Relaxed structures from a DFT study of Pd on W's site in free-standing monolayer 2H-WS2

They can include metastable forms and reference structures, such as a clean host or a free molecule. Learned potentials proposed many of the starting structures, and made any amorphous part.

A slab (PdS72W35, charge -2), relaxed in HSE06:
108
Lattice="18.9535 0 0 -9.4768 16.4142 0 0 0 19" pbc="T T F"
S 6.327 1.825 7.944
S 9.483 1.822 7.943
S 12.64 1.819 7.942
S -0.01 1.96 7.949
S -1.582 4.628 7.92
S 1.593 4.64 7.926
S 4.745 4.568 7.944
S 7.903 4.559 7.944
S 11.063 4.556 7.944
S 14.221 4.554 7.944
S -3.161 7.311 7.94
S -0.002 7.329 7.938
S 3.162 7.319 7.938
S 6.319 7.295 7.943
S 9.48 7.291 7.943
S 12.639 7.291 7.942
S -4.732 10.025 7.939
S -1.579 10.037 7.937
S 1.572 10.038 7.938
S 4.725 10.025 7.937
S 7.89 10.02 7.942
S 11.059 10.023 7.945
S -6.286 12.739 7.924
S 6.281 12.731 7.94
S -3.145 12.756 7.94
S -0.003 12.762 7.938
S 3.136 12.752 7.935
S 7.79 15.428 7.936
S -4.685 15.481 7.929
S -1.566 15.496 7.939
S 1.568 15.493 7.939
S 4.691 15.476 7.94
S 3.165 1.829 7.964
S 15.815 1.792 7.968
S 9.461 12.753 7.952
S -7.832 15.436 7.961
Pd 0.54 0.341 9.5
W 4.75 2.743 9.501
W 7.906 2.734 9.5
W 11.062 2.732 9.5
W 14.22 2.725 9.5
W -1.603 2.847 9.5
W 1.598 2.867 9.5
W -3.158 5.496 9.5
W 0.001 5.522 9.5
W 3.168 5.509 9.5
W 6.323 5.474 9.5
W 9.483 5.469 9.5
W 12.643 5.468 9.5
W -4.737 8.21 9.5
W -1.582 8.225 9.5
W 1.579 8.226 9.5
W 4.737 8.212 9.5
W 7.898 8.2 9.5
W 11.061 8.2 9.5
W -6.302 10.934 9.5
W -3.153 10.937 9.5
W -0.004 10.945 9.5
W 3.145 10.937 9.5
W 6.294 10.92 9.5
W 9.47 10.929 9.5
W 7.854 13.632 9.5
W 11.09 13.585 9.5
W -4.714 13.662 9.5
W -1.572 13.672 9.5
W 1.567 13.669 9.5
W 4.701 13.653 9.5
W 6.279 16.343 9.5
W -6.225 16.367 9.5
W -3.134 16.407 9.5
W 0.002 16.41 9.5
W 3.134 16.404 9.5
S 3.164 1.829 11.037
S 15.815 1.792 11.032
S 9.46 12.753 11.048
S -7.833 15.436 11.04
S 6.327 1.825 11.057
S 9.483 1.822 11.058
S 12.64 1.819 11.058
S -0.01 1.96 11.051
S -1.582 4.628 11.08
S 1.593 4.64 11.075
S 4.745 4.568 11.057
S 7.903 4.559 11.057
S 11.063 4.556 11.056
S 14.221 4.554 11.056
S -3.161 7.311 11.061
S -0.002 7.329 11.062
S 3.162 7.319 11.062
S 6.319 7.295 11.058
S 9.48 7.291 11.057
S 12.639 7.291 11.058
S -4.732 10.026 11.061
S -1.579 10.037 11.063
S 1.572 10.038 11.063
S 4.725 10.025 11.063
S 7.89 10.02 11.058
S 11.059 10.023 11.056
S -6.286 12.739 11.076
S 6.281 12.731 11.059
S -3.145 12.756 11.06
S -0.003 12.762 11.062
S 3.136 12.753 11.064
S 7.79 15.428 11.064
S -4.685 15.481 11.072
S -1.566 15.496 11.061
S 1.568 15.493 11.061
S 4.691 15.476 11.06

A slab (PdS72W35, charge +1, net moment 1 μB), relaxed in HSE06:
108
Lattice="18.9535 0 0 -9.4768 16.4142 0 0 0 19" pbc="T T F"
S 7.724 15.382 7.804
S 12.642 1.824 7.94
S 4.721 10.009 7.943
S 7.895 10.005 7.934
S 11.069 10.015 7.947
S 3.122 12.745 7.932
S 6.262 12.699 7.9
S 9.495 12.743 7.929
S 1.555 15.497 7.947
S 4.661 15.473 7.905
S 3.147 1.825 8.039
S 6.314 1.829 7.985
S 9.476 1.824 7.96
S 15.851 1.823 7.952
S 0.018 1.926 8.045
S -1.563 4.614 7.977
S 1.598 4.611 7.99
S 4.744 4.555 7.985
S 7.901 4.553 7.966
S 11.063 4.555 7.953
S 14.228 4.554 7.953
S -3.157 7.306 7.963
S 0.002 7.317 7.973
S 3.162 7.303 7.97
S 6.319 7.282 7.958
S 9.484 7.282 7.95
S 12.643 7.287 7.952
S -4.734 10.029 7.96
S -1.585 10.036 7.965
S 1.566 10.029 7.958
S -6.294 12.761 7.964
S -3.16 12.768 7.973
S -0.016 12.764 7.958
S -4.727 15.502 7.986
S -1.586 15.504 7.971
S -7.921 15.503 8.077
W 7.85 13.623 9.421
W 6.292 16.326 9.418
W 6.329 0.003 9.543
W 9.476 0.001 9.519
W 7.908 2.736 9.53
W 11.067 2.73 9.51
W 14.233 2.718 9.498
W -1.566 2.822 9.55
W -3.164 5.486 9.525
W 0.012 5.517 9.549
W 3.181 5.5 9.547
W 6.329 5.472 9.53
W 9.486 5.466 9.515
W 12.645 5.464 9.512
W -1.583 8.221 9.53
W 1.582 8.222 9.531
W 4.744 8.208 9.519
W 7.902 8.196 9.507
W 11.062 8.196 9.509
W 14.212 8.206 9.518
W -3.161 10.941 9.527
W -0.006 10.946 9.523
W 3.15 10.937 9.507
W 6.304 10.914 9.491
W 9.472 10.922 9.492
W 12.639 10.932 9.519
W 11.075 13.609 9.535
W -4.728 13.677 9.542
W -1.579 13.678 9.529
W 1.568 13.672 9.508
W 4.708 13.654 9.471
W 3.141 16.41 9.495
W 4.752 2.745 9.559
W 1.591 2.847 9.594
W -6.265 16.375 9.583
Pd 0.375 0.31 9.699
S 7.889 15.474 10.93
S 15.826 1.765 11.025
S 6.298 12.748 11.026
S 9.435 12.751 11.034
S 4.726 15.479 11.026
S 3.178 1.836 11.125
S 6.341 1.829 11.104
S 9.495 1.824 11.08
S 12.653 1.813 11.061
S 14.217 4.537 11.069
S -1.591 4.628 11.107
S 4.761 4.577 11.106
S 7.915 4.562 11.084
S 11.068 4.552 11.071
S 1.607 4.66 11.135
S -3.169 7.308 11.084
S -0.001 7.337 11.101
S 3.174 7.328 11.094
S 6.331 7.301 11.079
S 9.483 7.29 11.07
S 12.635 7.285 11.073
S -4.742 10.023 11.082
S -1.582 10.04 11.088
S 1.58 10.046 11.083
S 4.737 10.033 11.069
S 7.894 10.022 11.057
S 11.048 10.018 11.065
S -6.302 12.736 11.103
S -3.149 12.758 11.093
S 0.003 12.768 11.082
S 3.154 12.762 11.059
S -7.82 15.439 11.144
S -4.686 15.484 11.125
S -1.562 15.501 11.091
S 1.581 15.497 11.068
S 0.008 2.04 11.196

A slab (PdS72W35), relaxed in HSE06:
108
Lattice="18.9535 0 0 -9.4768 16.4142 0 0 0 19" pbc="T T F"
S 0.009 2.075 7.811
S 3.171 1.834 7.901
S 6.336 1.825 7.92
S 9.493 1.819 7.942
S 11.067 4.549 7.949
S -1.592 4.632 7.917
S 4.756 4.575 7.917
S 7.912 4.558 7.937
S 1.606 4.673 7.887
S -3.17 7.312 7.939
S -0.003 7.343 7.923
S 3.171 7.334 7.928
S 6.326 7.297 7.942
S 9.482 7.284 7.949
S 12.636 7.283 7.947
S -4.745 10.027 7.941
S -1.585 10.043 7.936
S 1.578 10.05 7.94
S 4.735 10.036 7.949
S -6.322 12.743 7.924
S -3.156 12.759 7.933
S 0.001 12.769 7.941
S -7.833 15.441 7.883
S -4.69 15.48 7.899
S -1.565 15.498 7.933
S 12.651 1.809 7.957
S 15.825 1.773 7.988
S 14.218 4.538 7.951
S 7.887 10.012 7.96
S 11.049 10.012 7.955
S 9.434 12.721 7.971
S 3.159 12.765 7.96
S 6.313 12.752 7.992
S 1.584 15.495 7.952
S 4.739 15.481 7.991
S 7.941 15.491 8.117
Pd 0.42 0.358 9.331
W 1.584 2.865 9.427
W -6.269 16.363 9.44
W 6.326 0 9.481
W 4.748 2.744 9.463
W 7.905 2.732 9.491
W 11.067 2.727 9.509
W 14.229 2.715 9.519
W -1.583 2.823 9.471
W -3.164 5.491 9.497
W 0.011 5.525 9.474
W 3.179 5.508 9.476
W 6.325 5.469 9.491
W 9.484 5.461 9.504
W 12.644 5.461 9.507
W -1.585 8.225 9.495
W 1.58 8.228 9.492
W 4.742 8.212 9.501
W 7.9 8.19 9.511
W 11.06 8.189 9.51
W 14.21 8.209 9.503
W -3.165 10.942 9.497
W -0.007 10.949 9.5
W 3.151 10.94 9.512
W 6.301 10.916 9.525
W 9.467 10.908 9.525
W 12.637 10.935 9.503
W 11.028 13.586 9.492
W -4.736 13.677 9.482
W -1.582 13.677 9.495
W 1.571 13.671 9.512
W 4.716 13.656 9.545
W 0 16.411 9.502
W 3.146 16.408 9.522
W 7.891 13.614 9.591
W 6.317 16.33 9.592
S -7.945 15.508 10.931
S 3.139 1.825 10.979
S 6.31 1.827 11.036
S 0.019 1.955 10.983
S -1.566 4.616 11.043
S 1.598 4.622 11.033
S 4.74 4.554 11.036
S -3.166 12.769 11.05
S -4.732 15.499 11.04
S 9.476 1.821 11.059
S 12.642 1.819 11.077
S 15.848 1.828 11.064
S 7.899 4.55 11.054
S 11.063 4.551 11.065
S 14.226 4.552 11.064
S -3.16 7.309 11.059
S 0 7.323 11.05
S 3.161 7.31 11.052
S 6.316 7.28 11.06
S 9.482 7.277 11.068
S 12.642 7.284 11.067
S -4.74 10.032 11.062
S -1.587 10.039 11.058
S 1.568 10.034 11.063
S 4.722 10.014 11.076
S 7.888 9.996 11.082
S 11.068 10.007 11.07
S 3.131 12.748 11.085
S 6.278 12.705 11.111
S 9.49 12.708 11.102
S -6.313 12.764 11.058
S -0.015 12.766 11.063
S -1.586 15.503 11.051
S 1.561 15.496 11.071
S 4.679 15.476 11.108
S 7.767 15.392 11.189

A slab (PdS72W35), relaxed in HSE06:
108
Lattice="18.9535 0 0 -9.4768 16.4142 0 0 0 19" pbc="T T F"
S 7.767 15.394 7.809
S 9.474 1.821 7.937
S 12.641 1.82 7.917
S 15.848 1.829 7.934
S 7.897 4.55 7.944
S 11.062 4.552 7.931
S 14.226 4.553 7.932
S -3.16 7.308 7.939
S 0 7.321 7.948
S 3.161 7.307 7.946
S 6.316 7.279 7.936
S 9.481 7.278 7.929
S 12.642 7.285 7.931
S -4.74 10.032 7.937
S -1.588 10.038 7.939
S 1.567 10.032 7.932
S 4.723 10.013 7.918
S 7.889 9.997 7.915
S 11.068 10.008 7.929
S 3.13 12.748 7.907
S 6.28 12.706 7.884
S 9.492 12.711 7.897
S -6.312 12.764 7.944
S -3.168 12.768 7.95
S -0.017 12.765 7.932
S -1.588 15.503 7.947
S 1.559 15.496 7.923
S 4.678 15.477 7.885
S 3.138 1.823 8.025
S 6.308 1.826 7.964
S 0.019 1.952 8.02
S -1.566 4.614 7.956
S 1.597 4.619 7.968
S 4.739 4.553 7.965
S -4.732 15.499 7.963
S -7.942 15.507 8.071
W 7.891 13.617 9.407
W 4.715 13.657 9.448
W 6.315 16.331 9.404
W 6.326 0 9.52
W 4.748 2.743 9.539
W 7.904 2.732 9.507
W 11.066 2.727 9.487
W 14.228 2.715 9.477
W -1.585 2.822 9.53
W -3.165 5.49 9.501
W 0.01 5.524 9.526
W 3.179 5.507 9.524
W 6.324 5.469 9.507
W 9.484 5.461 9.493
W 12.643 5.462 9.489
W -1.585 8.224 9.503
W 1.58 8.227 9.505
W 4.742 8.212 9.495
W 7.899 8.19 9.486
W 11.06 8.19 9.488
W 14.21 8.208 9.495
W -3.165 10.942 9.502
W -0.007 10.948 9.495
W 3.151 10.94 9.481
W 6.302 10.916 9.469
W 9.467 10.909 9.473
W 12.637 10.935 9.497
W 11.03 13.586 9.51
W -4.735 13.676 9.519
W -1.582 13.676 9.503
W 1.571 13.671 9.481
W 0 16.411 9.494
W 3.145 16.408 9.471
W 1.584 2.864 9.577
W -6.267 16.362 9.564
Pd 0.424 0.356 9.672
S 7.936 15.493 10.883
S 12.65 1.809 11.038
S 15.821 1.772 11.01
S 11.066 4.549 11.047
S 14.217 4.537 11.045
S 9.481 7.285 11.048
S 4.735 10.037 11.045
S 7.886 10.012 11.036
S 11.048 10.011 11.043
S 9.432 12.721 11.029
S 3.159 12.765 11.033
S 6.311 12.753 11.002
S 1.584 15.494 11.041
S 4.736 15.48 11.003
S 3.172 1.834 11.102
S 6.337 1.825 11.08
S 9.493 1.819 11.054
S -1.594 4.631 11.082
S 4.757 4.577 11.083
S 7.912 4.558 11.06
S 1.605 4.674 11.114
S -3.17 7.311 11.059
S -0.003 7.344 11.075
S 3.171 7.335 11.069
S 6.325 7.299 11.055
S 12.636 7.283 11.05
S -4.745 10.025 11.058
S -1.584 10.043 11.061
S 1.579 10.05 11.055
S -6.321 12.741 11.077
S -3.154 12.757 11.067
S 0.003 12.768 11.054
S -7.831 15.439 11.12
S -4.687 15.479 11.104
S -1.563 15.498 11.065
S 0.006 2.072 11.191

A slab (PdS72W35, charge +2), relaxed in rev-vdW-DF2:
108
Lattice="19.0394 0 0 -9.5197 16.4886 0 0 0 19" pbc="T T F"
S 7.723 15.452 7.788
S 12.688 1.84 7.937
S 15.898 1.837 7.936
S 14.283 4.584 7.948
S 12.694 7.329 7.949
S 4.742 10.053 7.946
S 7.937 10.068 7.938
S 11.111 10.078 7.949
S 3.133 12.801 7.932
S 6.279 12.756 7.902
S 9.539 12.851 7.937
S 4.665 15.548 7.902
S 1.557 15.569 7.946
S 3.172 1.83 8.033
S 6.348 1.84 7.983
S 9.516 1.838 7.957
S -1.572 4.614 7.972
S 1.601 4.6 7.989
S 4.768 4.577 7.983
S 7.936 4.582 7.963
S 11.107 4.584 7.95
S -3.172 7.332 7.961
S 0.002 7.334 7.971
S 3.175 7.325 7.97
S 6.35 7.322 7.957
S 9.524 7.327 7.951
S -4.756 10.075 7.961
S -1.59 10.075 7.963
S 1.574 10.066 7.958
S -6.31 12.821 7.974
S -3.168 12.824 7.972
S -0.015 12.819 7.958
S -4.735 15.575 7.989
S -1.589 15.576 7.97
S 0.005 1.862 8.062
S -7.905 15.562 8.063
W 7.855 13.723 9.431
W 6.293 16.429 9.428
W 9.52 0.006 9.537
W 12.666 0.003 9.512
W 14.288 2.739 9.512
W 7.944 2.755 9.547
W 11.11 2.751 9.526
W 6.358 5.502 9.547
W 9.526 5.5 9.532
W 12.696 5.498 9.527
W 15.858 5.501 9.538
W -1.59 8.248 9.544
W 1.588 8.248 9.546
W 4.766 8.241 9.537
W 7.937 8.246 9.526
W 11.109 8.246 9.527
W 14.274 8.241 9.534
W -3.172 10.988 9.544
W -0.004 10.99 9.54
W 3.162 10.984 9.526
W 6.336 10.968 9.512
W 9.516 11.004 9.513
W 12.692 10.983 9.54
W -1.583 13.74 9.547
W 1.574 13.735 9.526
W 4.724 13.72 9.489
W 6.368 0.009 9.562
W -1.588 2.808 9.561
W 1.601 2.82 9.608
W 4.778 2.758 9.576
W 0.01 5.518 9.562
W 3.192 5.51 9.561
W -7.882 13.709 9.563
W -4.736 13.738 9.563
W -6.276 16.465 9.609
Pd 0.339 0.196 9.742
S 7.888 15.546 10.978
S 6.376 1.843 11.14
S 9.536 1.839 11.116
S 12.701 1.831 11.095
S 15.875 1.779 11.062
S -1.6 4.626 11.137
S 4.784 4.6 11.14
S 7.951 4.59 11.12
S 11.113 4.582 11.105
S 14.274 4.565 11.102
S -3.183 7.332 11.116
S 3.185 7.348 11.127
S 6.36 7.339 11.116
S 9.524 7.333 11.105
S 12.688 7.325 11.109
S -0.002 7.351 11.131
S -4.761 10.065 11.117
S -1.587 10.076 11.122
S 1.587 10.081 11.117
S 4.756 10.076 11.105
S 7.936 10.084 11.095
S 11.091 10.079 11.103
S -6.313 12.79 11.138
S -3.154 12.811 11.132
S 0.005 12.822 11.117
S 3.166 12.82 11.096
S 6.32 12.812 11.06
S 9.478 12.858 11.064
S -1.563 15.573 11.128
S 1.585 15.57 11.105
S 4.737 15.556 11.06
S 3.203 1.849 11.167
S 0 1.987 11.212
S 1.608 4.65 11.164
S -7.799 15.495 11.212
S -4.688 15.557 11.165

A slab (PdS72W35, charge +1, net moment 1 μB), relaxed in rev-vdW-DF2:
108
Lattice="19.0394 0 0 -9.5197 16.4886 0 0 0 19" pbc="T T F"
S 7.761 15.47 7.793
S 9.515 1.836 7.943
S 12.685 1.837 7.922
S 15.889 1.847 7.922
S 7.934 4.58 7.949
S 11.106 4.583 7.936
S 14.282 4.585 7.934
S -3.173 7.334 7.945
S 6.347 7.321 7.943
S 9.522 7.325 7.936
S 12.694 7.328 7.935
S -4.757 10.075 7.944
S -1.591 10.076 7.947
S 1.574 10.07 7.942
S 4.742 10.057 7.929
S 7.931 10.064 7.921
S 11.112 10.073 7.934
S -0.014 12.819 7.942
S 3.138 12.804 7.916
S 6.289 12.764 7.887
S 9.542 12.828 7.918
S 1.561 15.568 7.93
S 4.68 15.553 7.888
S 3.166 1.83 8.023
S 6.344 1.839 7.969
S 0.006 1.881 8.042
S -1.573 4.614 7.957
S 1.6 4.609 7.973
S 4.765 4.576 7.969
S 0.001 7.337 7.956
S 3.174 7.33 7.954
S -6.315 12.821 7.955
S -3.169 12.823 7.956
S -7.908 15.559 8.047
S -4.735 15.573 7.972
S -1.588 15.574 7.954
W 7.877 13.723 9.417
W 6.31 16.44 9.417
W 6.368 0.006 9.545
W 9.521 0.003 9.521
W 12.669 0 9.496
W 11.11 2.75 9.511
W 14.28 2.74 9.497
W -1.607 2.807 9.544
W 7.942 2.753 9.531
W 0.009 5.523 9.547
W 3.19 5.516 9.546
W 6.355 5.501 9.531
W 9.525 5.498 9.517
W 12.694 5.497 9.512
W 15.859 5.504 9.522
W 4.763 8.245 9.521
W 7.936 8.244 9.51
W 11.108 8.243 9.512
W 14.275 8.242 9.518
W -1.591 8.25 9.527
W 1.587 8.252 9.53
W -3.173 10.988 9.527
W -0.005 10.991 9.523
W 3.164 10.987 9.509
W 6.334 10.971 9.495
W 9.512 10.991 9.496
W 12.695 10.984 9.522
W -7.901 13.687 9.542
W -4.738 13.737 9.545
W -1.582 13.739 9.53
W 1.577 13.736 9.509
W 4.73 13.723 9.472
W 1.593 2.836 9.594
W 4.775 2.758 9.561
W -6.276 16.453 9.592
Pd 0.411 0.252 9.714
S 7.938 15.571 10.934
S 6.329 12.819 11.043
S 4.748 15.559 11.042
S 3.197 1.847 11.147
S 6.372 1.841 11.123
S 9.535 1.836 11.098
S 12.697 1.827 11.08
S 15.867 1.788 11.051
S -1.601 4.626 11.12
S 4.78 4.599 11.123
S 7.948 4.588 11.103
S 11.112 4.58 11.089
S 14.273 4.567 11.086
S 1.608 4.66 11.149
S -3.183 7.334 11.1
S 6.357 7.339 11.098
S 9.523 7.332 11.089
S 12.688 7.325 11.092
S -0.003 7.356 11.114
S 3.184 7.354 11.111
S -4.762 10.067 11.099
S -1.588 10.078 11.104
S 1.587 10.085 11.099
S 4.757 10.081 11.088
S 7.93 10.08 11.079
S 11.092 10.075 11.085
S -6.32 12.793 11.12
S -3.156 12.811 11.113
S 0.006 12.822 11.099
S 3.17 12.823 11.078
S 9.48 12.838 11.052
S -4.688 15.553 11.147
S -1.563 15.571 11.11
S 1.588 15.568 11.088
S -0.003 2.009 11.207
S -7.799 15.488 11.199

A slab (PdS72W35), relaxed in rev-vdW-DF2:
108
Lattice="19.0394 0 0 -9.5197 16.4886 0 0 0 19" pbc="T T F"
S -0.009 2.01 7.805
S -7.785 15.477 7.805
S 3.19 1.842 7.869
S 6.369 1.837 7.889
S 9.532 1.832 7.914
S 12.69 1.825 7.932
S -1.603 4.617 7.892
S 4.775 4.597 7.889
S 7.944 4.586 7.909
S 11.109 4.579 7.922
S 14.271 4.569 7.927
S 1.603 4.664 7.862
S -3.183 7.332 7.912
S 6.353 7.339 7.914
S 9.52 7.33 7.921
S 12.688 7.325 7.919
S -0.005 7.355 7.9
S 3.181 7.356 7.902
S -4.761 10.066 7.912
S -1.587 10.077 7.908
S 1.587 10.086 7.913
S 4.756 10.084 7.924
S 7.924 10.077 7.93
S 11.093 10.073 7.925
S -6.323 12.792 7.89
S -3.153 12.807 7.899
S 0.009 12.821 7.913
S 3.174 12.825 7.934
S -4.68 15.546 7.861
S -1.559 15.566 7.902
S 1.592 15.566 7.924
S 15.848 1.8 7.953
S 6.338 12.826 7.969
S 9.482 12.825 7.951
S 4.757 15.565 7.97
S 7.978 15.598 8.099
Pd 0.491 0.285 9.312
W 1.58 2.846 9.418
W 4.771 2.755 9.45
W -6.266 16.435 9.418
W 6.371 0 9.466
W 9.523 -0.001 9.491
W 7.938 2.75 9.48
W 11.106 2.749 9.5
W 14.268 2.741 9.514
W 17.397 2.802 9.472
W -3.179 5.505 9.49
W 0.005 5.522 9.466
W 3.186 5.518 9.466
W 6.351 5.5 9.479
W 9.521 5.497 9.493
W 12.691 5.498 9.499
W -1.592 8.25 9.485
W 4.76 8.248 9.491
W 7.933 8.243 9.499
W 11.107 8.241 9.498
W 14.276 8.242 9.493
W 1.586 8.253 9.482
W -6.342 10.984 9.489
W -3.172 10.985 9.485
W -0.004 10.991 9.49
W 3.164 10.99 9.503
W 6.333 10.974 9.515
W 9.508 10.985 9.512
W -4.735 13.733 9.465
W -1.58 13.736 9.482
W 1.58 13.734 9.503
W 4.735 13.726 9.538
W 11.124 13.665 9.47
W 3.151 16.486 9.516
W 7.899 13.732 9.586
W 6.323 16.463 9.587
S 3.16 1.825 10.981
S 6.341 1.836 11.041
S 0 1.88 10.967
S 1.597 4.612 11.041
S 4.76 4.574 11.041
S -7.894 15.549 10.965
S -4.728 15.566 11.04
S 9.512 1.833 11.067
S 12.677 1.834 11.09
S 15.868 1.857 11.094
S -1.577 4.61 11.058
S 7.93 4.579 11.06
S 11.103 4.583 11.074
S 14.277 4.588 11.075
S -3.174 7.333 11.067
S -0.001 7.337 11.055
S 3.172 7.332 11.058
S 6.344 7.321 11.066
S 9.52 7.324 11.073
S 12.693 7.328 11.074
S -4.757 10.074 11.067
S -1.59 10.075 11.065
S 1.576 10.071 11.07
S 4.743 10.061 11.082
S 7.927 10.062 11.088
S 11.111 10.07 11.074
S -6.317 12.818 11.057
S -3.167 12.82 11.055
S -0.011 12.818 11.07
S 3.144 12.808 11.095
S 6.303 12.774 11.119
S 9.542 12.813 11.093
S -1.585 15.57 11.058
S 1.565 15.566 11.082
S 4.695 15.559 11.119
S 7.8 15.495 11.195

A slab (PdS72W35, charge -1, net moment 1 μB), relaxed in rev-vdW-DF2:
108
Lattice="19.0394 0 0 -9.5197 16.4886 0 0 0 19" pbc="T T F"
S -0.034 1.992 7.84
S -7.811 15.464 7.84
S 3.172 1.832 7.888
S 6.356 1.832 7.898
S 9.524 1.83 7.916
S 12.686 1.828 7.928
S 15.838 1.81 7.942
S -1.606 4.634 7.883
S 4.765 4.589 7.898
S 7.936 4.582 7.913
S 11.105 4.579 7.922
S 14.27 4.58 7.923
S 1.594 4.656 7.873
S -3.18 7.34 7.912
S 6.347 7.333 7.916
S 9.518 7.328 7.922
S 12.69 7.327 7.92
S -0.004 7.357 7.904
S 3.178 7.353 7.906
S -4.754 10.065 7.912
S -1.582 10.079 7.91
S 1.589 10.087 7.914
S 4.758 10.084 7.922
S 7.926 10.072 7.928
S 11.101 10.069 7.923
S -6.309 12.781 7.883
S -3.15 12.807 7.904
S 0.011 12.822 7.914
S 3.176 12.826 7.929
S 9.486 12.812 7.942
S -4.69 15.542 7.873
S -1.563 15.565 7.906
S 1.592 15.567 7.922
S 6.344 12.828 7.955
S 4.762 15.569 7.955
S 7.955 15.585 8.027
Pd 0.508 0.293 9.357
W 1.564 2.844 9.436
W -6.275 16.421 9.436
W 4.76 2.748 9.461
W 7.932 2.746 9.483
W 11.1 2.748 9.498
W 14.264 2.75 9.506
W 17.379 2.831 9.473
W -3.176 5.516 9.49
W -0.002 5.528 9.472
W 3.179 5.517 9.473
W 6.344 5.496 9.483
W 9.518 5.495 9.494
W 12.689 5.499 9.497
W -4.76 8.244 9.493
W 4.759 8.249 9.492
W 7.93 8.239 9.498
W 11.107 8.24 9.497
W -1.59 8.255 9.487
W 1.586 8.257 9.485
W -6.331 10.98 9.49
W -3.166 10.984 9.487
W 0.001 10.993 9.491
W 3.168 10.992 9.5
W 6.335 10.982 9.508
W 9.514 10.978 9.506
W 11.141 13.635 9.473
W -4.734 13.723 9.472
W -1.577 13.734 9.485
W 1.584 13.736 9.5
W 4.745 13.732 9.524
W -3.152 16.484 9.473
W 0.003 16.486 9.492
W 3.158 16.484 9.508
W 7.919 13.728 9.556
W 6.328 16.483 9.556
S 3.148 1.818 10.996
S 6.335 1.831 11.047
S -0.031 1.887 10.976
S 1.589 4.616 11.049
S 4.753 4.571 11.047
S -7.901 15.519 10.976
S -4.728 15.557 11.049
S 9.51 1.831 11.066
S 12.679 1.835 11.081
S 15.855 1.853 11.082
S -1.586 4.625 11.072
S 7.926 4.576 11.061
S 11.101 4.581 11.071
S 14.276 4.592 11.072
S -3.173 7.339 11.069
S -0.001 7.343 11.059
S 3.172 7.335 11.061
S 6.341 7.321 11.066
S 9.518 7.324 11.071
S 12.693 7.329 11.072
S -4.751 10.071 11.069
S -1.584 10.078 11.067
S 1.581 10.076 11.07
S 4.75 10.069 11.077
S 7.928 10.063 11.081
S 11.114 10.067 11.072
S -6.307 12.803 11.072
S -3.161 12.817 11.059
S -0.003 12.82 11.07
S 3.156 12.815 11.086
S 6.321 12.794 11.101
S 9.532 12.805 11.082
S -1.582 15.568 11.061
S 1.575 15.568 11.077
S 4.721 15.566 11.1
S 7.837 15.517 11.16

A slab (PdS72W35, charge -2), relaxed in rev-vdW-DF2:
108
Lattice="19.0394 0 0 -9.5197 16.4886 0 0 0 19" pbc="T T F"
S 3.157 1.823 7.945
S 6.344 1.83 7.926
S 9.518 1.83 7.926
S 12.687 1.833 7.925
S 15.856 1.821 7.938
S -0.047 1.946 7.942
S -1.597 4.646 7.894
S 1.589 4.64 7.913
S 4.757 4.579 7.926
S 7.931 4.579 7.928
S 11.106 4.58 7.927
S 14.277 4.586 7.926
S -3.175 7.344 7.922
S 3.173 7.345 7.922
S 6.343 7.327 7.926
S 9.52 7.327 7.927
S 12.694 7.329 7.926
S -0.003 7.355 7.922
S -4.748 10.067 7.922
S -1.581 10.08 7.92
S 1.585 10.082 7.922
S 4.753 10.076 7.924
S 7.931 10.07 7.925
S 11.11 10.071 7.926
S -6.295 12.782 7.894
S -3.151 12.809 7.922
S 0.004 12.82 7.922
S 3.159 12.816 7.92
S 6.326 12.809 7.93
S 9.505 12.82 7.938
S -7.859 15.475 7.942
S -4.707 15.545 7.913
S 7.848 15.523 7.903
S -1.572 15.564 7.922
S 1.582 15.567 7.924
S 4.736 15.562 7.93
Pd 0.53 0.306 9.499
W 4.756 2.746 9.5
W 7.93 2.744 9.5
W 11.101 2.748 9.501
W 1.566 2.847 9.499
W 14.271 2.75 9.5
W -1.65 2.862 9.5
W -3.171 5.522 9.5
W -0.009 5.536 9.5
W 3.177 5.52 9.5
W 6.342 5.496 9.5
W 9.519 5.496 9.501
W 12.693 5.499 9.501
W -4.757 8.246 9.501
W 4.757 8.248 9.501
W 7.93 8.24 9.501
W 11.109 8.243 9.501
W -1.589 8.259 9.501
W 1.585 8.258 9.501
W -6.323 10.982 9.5
W -3.162 10.983 9.501
W 0.002 10.993 9.501
W 3.165 10.991 9.501
W 6.333 10.98 9.501
W 9.517 10.983 9.5
W -7.867 13.629 9.499
W -4.731 13.713 9.5
W -1.575 13.732 9.5
W 1.581 13.734 9.501
W 4.733 13.725 9.501
W 7.907 13.728 9.5
W -6.272 16.422 9.499
W -3.151 16.48 9.5
W 0.002 16.484 9.501
W 3.156 16.483 9.501
W 6.323 16.472 9.5
S 3.157 1.823 11.053
S 6.343 1.83 11.074
S 9.517 1.83 11.075
S 12.687 1.833 11.076
S 15.857 1.822 11.062
S -0.048 1.944 11.055
S -1.597 4.646 11.106
S 1.589 4.639 11.086
S 4.757 4.579 11.074
S 7.931 4.579 11.073
S 11.106 4.58 11.074
S 14.278 4.586 11.075
S -3.175 7.343 11.079
S 3.173 7.344 11.078
S 6.343 7.327 11.075
S 9.52 7.327 11.074
S 12.694 7.329 11.076
S -0.003 7.355 11.079
S -4.748 10.068 11.079
S -1.581 10.08 11.081
S 1.584 10.081 11.08
S 4.753 10.075 11.078
S 7.931 10.07 11.076
S 11.111 10.072 11.075
S -6.295 12.783 11.106
S -3.152 12.809 11.079
S 0.003 12.82 11.08
S 3.159 12.816 11.083
S 6.326 12.81 11.072
S 9.506 12.821 11.062
S -7.859 15.475 11.055
S -4.708 15.545 11.086
S 7.849 15.524 11.097
S -1.573 15.565 11.078
S 1.582 15.567 11.078
S 4.737 15.563 11.072
